Relaxed crystal structures

SrAu3Al4 (P4/mmm), relaxed in r2SCAN:
{"group": "P4/mmm", "cell": {"a": 4.292, "c": 8.729}, "sites": [["Sr", "1a", 0, 0, 0], ["Au", "1b", 0, 0, 0.5], ["Au", "2h", 0.5, 0.5, 0.165], ["Al", "4i", 0, 0.5, 0.3312]]}

MgAl4Sb5 (I-4), relaxed in r2SCAN:
{"group": "I-4", "cell": {"a": 9.818, "c": 6.273}, "sites": [["Mg", "2a", 0, 0, 0], ["Al", "8g", 0.1973, 0.399, -0.0033], ["Sb", "2c", 0, 0.5, 0.25], ["Sb", "8g", 0.2051, 0.8962, 0.2631]]}

K4Al14Sb9 (R3), relaxed in r2SCAN:
{"group": "R3", "cell": {"a": 16.399, "c": 20.15}, "sites": [["K", "3a", 0, 0, 0], ["K", "3a", 0, 0, 0.5051], ["K", "9b", 0.0036, 0.2572, 0.2519], ["K", "9b", 0.0019, 0.7579, 0.7519], ["Sb", "3a", 0, 0, 0.1836], ["Sb", "3a", 0, 0, 0.8196], ["Sb", "3a", 0, 0, 0.3217], ["Sb", "9b", 0.12, 0.2441, 0.0647], ["Sb", "9b", 0.8758, 0.7551, 0.9423], ["Sb", "9b", 0.7483, -0.0027, 0.2544], ["Sb", "9b", 0.1692, 0.0275, 0.6449], ["Sb", "9b", 0.7522, 0.8201, 0.4369], ["Al", "9b", 0.8563, 0.0273, 0.1438], ["Al", "9b", 0.1421, 0.9713, 0.8608], ["Al", "9b", 0.9325, 0.1806, 0.0696], ["Al", "9b", 0.0644, 0.821, 0.9385], ["Al", "9b", 0.2467, -0.0035, 0.7548], ["Al", "9b", 0.2412, 0.1798, 0.5626], ["Al", "9b", 0.8359, 0.9844, 0.3648], ["Al", "3a", 0, 0, 0.687], ["Al", "9b", 0.1248, 0.2442, 0.5641], ["Al", "9b", 0.8747, 0.7541, 0.4437]]}

RhAu2Al6 (I4/mmm), relaxed in r2SCAN:
{"group": "I4/mmm", "cell": {"a": 4.19, "c": 18.043}, "sites": [["Rh", "2a", 0, 0, 0], ["Au", "4e", 0, 0, 0.334], ["Al", "8g", 0, 0.5, 0.0781], ["Al", "4d", 0, 0.5, 0.25]]}

NaAu3Al4 (P4/mmm), relaxed in r2SCAN:
{"group": "P4/mmm", "cell": {"a": 4.247, "c": 8.583}, "sites": [["Na", "1a", 0, 0, 0], ["Au", "1b", 0, 0, 0.5], ["Au", "2h", 0.5, 0.5, 0.1608], ["Al", "4i", 0, 0.5, 0.3259]]}

MgAu3Al5 (Imm2), relaxed in r2SCAN:
{"group": "Imm2", "cell": {"a": 4.287, "b": 12.852, "c": 6.062}, "sites": [["Au", "2a", 0, 0, 0.012], ["Au", "4d", 0, 0.3295, 0.9939], ["Mg", "2b", 0, 0.5, 0.2506], ["Al", "2b", 0, 0.5, 0.756], ["Al", "4d", 0, 0.1674, 0.2501], ["Al", "4d", 0, 0.1653, 0.7456]]}

MgAu3Al5 (Imm2), relaxed in PBEsol:
{"group": "Imm2", "cell": {"a": 4.288, "b": 12.861, "c": 6.046}, "sites": [["Au", "2a", 0, 0, 0.012], ["Au", "4d", 0, 0.3291, 0.9923], ["Mg", "2b", 0, 0.5, 0.2493], ["Al", "2b", 0, 0.5, 0.7557], ["Al", "4d", 0, 0.1675, 0.2491], ["Al", "4d", 0, 0.1646, 0.7445]]}

LiAu3Al5 (Imm2), relaxed in r2SCAN:
{"group": "Imm2", "cell": {"a": 4.248, "b": 12.67, "c": 6.065}, "sites": [["Au", "2a", 0, 0, 0.007], ["Au", "4d", 0, 0.3293, 0.9929], ["Li", "2b", 0, 0.5, 0.2486], ["Al", "2b", 0, 0.5, 0.7545], ["Al", "4d", 0, 0.1677, 0.2495], ["Al", "4d", 0, 0.1602, 0.7423]]}

MgPt3Al5 (Imm2), relaxed in r2SCAN:
{"group": "Imm2", "cell": {"a": 4.211, "b": 12.619, "c": 5.937}, "sites": [["Pt", "2a", 0, 0, 0.014], ["Pt", "4d", 0, 0.3284, 0.9931], ["Mg", "2b", 0, 0.5, 0.2495], ["Al", "2b", 0, 0.5, 0.7552], ["Al", "4d", 0, 0.167, 0.2505], ["Al", "4d", 0, 0.1658, 0.7457]]}

Au3BeAl5 (Imm2), relaxed in r2SCAN:
{"group": "Imm2", "cell": {"a": 4.203, "b": 12.592, "c": 5.926}, "sites": [["Au", "2a", 0, 0, 0.975], ["Au", "4d", 0, 0.3369, -0.0127], ["Be", "2b", 0, 0.5, 0.2331], ["Al", "2b", 0, 0.5, 0.7269], ["Al", "4d", 0, 0.1668, 0.2327], ["Al", "4d", 0, 0.1638, 0.7339]]}

LaAu3Al4 (P4/mmm), relaxed in r2SCAN:
{"group": "P4/mmm", "cell": {"a": 4.282, "c": 8.66}, "sites": [["La", "1a", 0, 0, 0], ["Au", "1b", 0, 0, 0.5], ["Au", "2h", 0.5, 0.5, 0.1615], ["Al", "4i", 0, 0.5, 0.3288]]}

MgAu3Al5 (C2/c), relaxed in r2SCAN:
{"group": "C2/c", "cell": {"a": 13.512, "b": 6.076, "c": 8.561, "beta": 108.26}, "sites": [["Au", "4a", 0, 0, 0], ["Au", "8f", 0.1706, 0.5046, 0.3349], ["Mg", "4e", 0, 0.256, 0.25], ["Al", "4e", 0, 0.7511, 0.25], ["Al", "8f", 0.1653, 0.2543, 0.0808], ["Al", "8f", 0.1673, 0.7497, 0.0849]]}

MgAu3Al5 (P4/nmm), relaxed in r2SCAN:
{"group": "P4/nmm", "origin": 2, "cell": {"a": 4.186, "c": 18.863}, "sites": [["Al", "2a", 0.75, 0.25, 0], ["Al", "4f", 0.75, 0.25, 0.1619], ["Al", "4f", 0.75, 0.25, 0.3237], ["Au", "2c", 0.25, 0.25, 0.0812], ["Au", "2c", 0.25, 0.25, 0.7574], ["Au", "2c", 0.25, 0.25, 0.4046], ["Mg", "2c", 0.25, 0.25, 0.549]]}
